Relaxed structures: F-43m GaAs(110) on I-42d ZnCN2(110)

3 cells of GaAs(110) on 2 of ZnCN2(110), with [001] along [001]; the film is strained by +2.6% and −3.5% in the plane and +1.0% along its normal. The learned potential PET-MAD placed the film on the substrate, for up to three pairs of terminations. DFT then relaxed up to 6 Å on each side of the interface, with the rest of the substrate held and the rest of the film rigid, and the same atoms of each slab alone.

The interface (36 As, 24 C, 36 Ga, 48 N and 24 Zn atoms), relaxed in r2SCAN+rVV10:
168
Lattice="5.4492 0 0 0 12.2934 0 0 0 56" pbc="T T F"
N 3.701 1.43 7.263
N 0.976 7.576 7.263
C 4.797 1.826 7.491
C 2.072 7.973 7.491
N 0.507 2.255 7.698
N 3.232 8.402 7.698
N 4.515 5.273 8.014
N 1.791 11.42 8.014
Zn 2.042 1.153 8.138
Zn 0.602 4.112 8.079
Zn 4.766 7.299 8.138
Zn 3.327 10.259 8.079
C 3.394 4.938 8.368
C 0.67 11.084 8.368
N 2.289 4.678 8.805
N 5.013 10.825 8.805
N 2.243 1.418 10.193
N 4.968 7.565 10.193
C 3.361 1.137 10.588
C 0.636 7.284 10.588
Zn 2.045 4.971 10.788
Zn 4.769 11.118 10.788
N 4.482 0.795 10.942
N 1.757 6.941 10.942
N 0.428 3.847 11.037
N 3.153 9.993 11.037
Zn 0.665 1.841 11.281
Zn 3.389 7.987 11.281
C 4.77 4.223 11.398
C 2.046 10.37 11.398
N 3.667 4.548 11.8
N 0.943 10.694 11.8
N 0.929 1.615 13.268
N 3.653 7.761 13.268
C 2.043 1.948 13.653
C 4.768 8.095 13.653
Zn 3.406 4.331 13.786
Zn 0.681 10.477 13.786
N 3.158 2.333 13.987
N 0.433 8.48 13.987
N 1.796 5.407 14.143
N 4.52 11.553 14.143
Zn 4.768 1.258 14.344
Zn 2.043 7.404 14.344
C 0.681 5.022 14.477
C 3.406 11.168 14.477
N 5.016 4.688 14.862
N 2.291 10.835 14.862
N 5.016 1.459 16.342
N 2.291 7.606 16.342
C 0.681 1.125 16.727
C 3.406 7.272 16.727
Zn 4.768 4.889 16.859
Zn 2.043 11.036 16.859
N 1.796 0.74 17.061
N 4.52 6.887 17.061
N 3.158 3.813 17.216
N 0.433 9.96 17.216
Zn 3.406 1.816 17.418
Zn 0.681 7.963 17.418
C 2.043 4.198 17.55
C 4.768 10.345 17.55
N 0.929 4.532 17.935
N 3.653 10.679 17.935
N 3.628 1.642 19.417
N 0.987 7.722 19.401
C 4.747 1.957 19.801
C 2.08 8.072 19.821
Zn 0.664 4.305 19.946
Zn 3.367 10.503 19.918
N 0.413 2.328 20.136
N 3.177 8.471 20.205
N 1.785 11.603 20.221
N 4.461 5.358 20.273
Zn 4.797 7.326 20.41
Zn 2.04 1.292 20.547
C 0.651 11.244 20.513
C 3.361 4.983 20.666
N 4.98 10.951 20.891
N 2.259 4.655 21.085
N 5.172 7.535 22.408
N 2.291 1.663 22.511
C 0.854 7.264 22.768
C 3.391 1.287 22.903
Zn 4.883 11.207 22.93
Zn 1.984 4.825 23.109
N 1.99 6.903 23.062
Zn 3.476 8.137 23.088
N 4.486 0.87 23.258
N 3.427 10.003 23.405
C 2.303 10.57 23.376
N 1.271 11.151 23.414
N 0.275 3.88 23.486
Zn 0.706 1.832 23.747
C 4.614 4.111 23.929
N 3.465 4.267 24.357
As 1.479 1.824 26.085
As 1.196 5.977 26.117
Ga 2.698 4.034 26.24
As 1.152 9.946 26.173
Ga 2.434 11.943 26.662
Ga 2.377 7.962 26.792
Ga 0.081 1.848 28.144
As 4.162 3.88 28.21
Ga 0.111 5.889 28.275
Ga 0.063 9.989 28.343
As 4.188 12.063 28.309
As 4.179 7.935 28.373
As 1.403 1.828 30.249
Ga 2.809 3.847 30.277
As 1.442 5.893 30.32
As 1.451 10.023 30.339
Ga 2.781 12.093 30.325
Ga 2.766 7.952 30.354
Ga 0.068 1.815 32.326
As 4.166 3.865 32.326
Ga 0.068 5.913 32.326
As 4.166 7.963 32.326
Ga 0.068 10.011 32.326
As 4.166 12.061 32.326
As 1.441 1.816 34.343
Ga 2.792 3.864 34.344
As 1.441 5.914 34.343
Ga 2.792 7.962 34.344
As 1.441 10.012 34.343
Ga 2.792 12.06 34.344
Ga 0.068 1.815 36.361
As 4.166 3.865 36.361
Ga 0.068 5.913 36.361
As 4.166 7.963 36.361
Ga 0.068 10.011 36.361
As 4.166 12.061 36.361
As 1.441 1.816 38.379
Ga 2.792 3.864 38.38
As 1.441 5.914 38.379
Ga 2.792 7.962 38.38
As 1.441 10.012 38.379
Ga 2.792 12.06 38.38
Ga 0.068 1.815 40.397
As 4.166 3.865 40.397
Ga 0.068 5.913 40.397
As 4.166 7.963 40.397
Ga 0.068 10.011 40.397
As 4.166 12.061 40.397
As 1.441 1.816 42.415
Ga 2.792 3.864 42.415
As 1.441 5.914 42.415
Ga 2.792 7.962 42.415
As 1.441 10.012 42.415
Ga 2.792 12.06 42.415
Ga 0.053 1.816 44.414
As 4.141 3.865 44.449
Ga 0.053 5.914 44.414
As 4.141 7.963 44.449
Ga 0.053 10.012 44.414
As 4.141 12.061 44.449
As 1.443 1.813 46.431
As 1.443 5.911 46.431
As 1.443 10.009 46.431
Ga 2.805 3.862 46.533
Ga 2.805 7.96 46.533
Ga 2.805 12.058 46.533
Ga 5.109 1.812 48.062
Ga 5.109 5.91 48.062
Ga 5.109 10.008 48.062
As 3.952 3.86 48.717
As 3.952 7.957 48.717
As 3.952 12.055 48.717

The strained slab of F-43m GaAs(110) alone (36 As and 36 Ga atoms), relaxed in r2SCAN+rVV10:
72
Lattice="5.4492 0 0 0 12.2934 0 0 0 35.84" pbc="T T F"
As 1.248 1.818 6.575
As 1.249 5.916 6.575
As 1.247 10.014 6.574
Ga 2.398 3.867 7.24
Ga 2.398 7.966 7.239
Ga 2.398 12.062 7.239
Ga 0.099 1.819 8.758
Ga 0.099 5.917 8.758
Ga 0.099 10.014 8.757
As 4.183 3.868 8.863
As 4.183 7.965 8.863
As 4.183 12.063 8.863
As 1.432 1.819 10.837
As 1.432 5.917 10.837
As 1.432 10.014 10.836
Ga 2.79 3.868 10.881
Ga 2.79 7.966 10.881
Ga 2.79 12.063 10.881
Ga 0.081 1.818 12.876
As 4.179 3.868 12.876
Ga 0.081 5.916 12.876
As 4.179 7.966 12.876
Ga 0.081 10.014 12.876
As 4.179 12.064 12.876
As 1.454 1.819 14.893
Ga 2.805 3.867 14.894
As 1.454 5.917 14.893
Ga 2.805 7.965 14.894
As 1.454 10.015 14.893
Ga 2.805 12.063 14.894
Ga 0.081 1.818 16.911
As 4.179 3.868 16.911
Ga 0.081 5.916 16.911
As 4.179 7.966 16.911
Ga 0.081 10.014 16.911
As 4.179 12.064 16.911
As 1.454 1.819 18.929
Ga 2.805 3.867 18.929
As 1.454 5.917 18.929
Ga 2.805 7.965 18.929
As 1.454 10.015 18.929
Ga 2.805 12.063 18.929
Ga 0.081 1.818 20.947
As 4.179 3.868 20.947
Ga 0.081 5.916 20.947
As 4.179 7.966 20.947
Ga 0.081 10.014 20.947
As 4.179 12.064 20.947
As 1.454 1.819 22.965
Ga 2.805 3.867 22.965
As 1.454 5.917 22.965
Ga 2.805 7.965 22.965
As 1.454 10.015 22.965
Ga 2.805 12.063 22.965
Ga 0.066 1.819 24.964
As 4.154 3.868 24.999
Ga 0.066 5.917 24.964
As 4.154 7.966 24.999
Ga 0.066 10.015 24.964
As 4.154 12.064 24.999
As 1.456 1.816 26.98
As 1.456 5.914 26.98
As 1.456 10.012 26.98
Ga 2.818 3.865 27.083
Ga 2.818 7.963 27.083
Ga 2.818 12.061 27.083
Ga 5.122 1.815 28.612
Ga 5.122 5.913 28.612
Ga 5.122 10.011 28.612
As 3.965 3.863 29.267
As 3.965 7.96 29.267
As 3.965 12.058 29.267
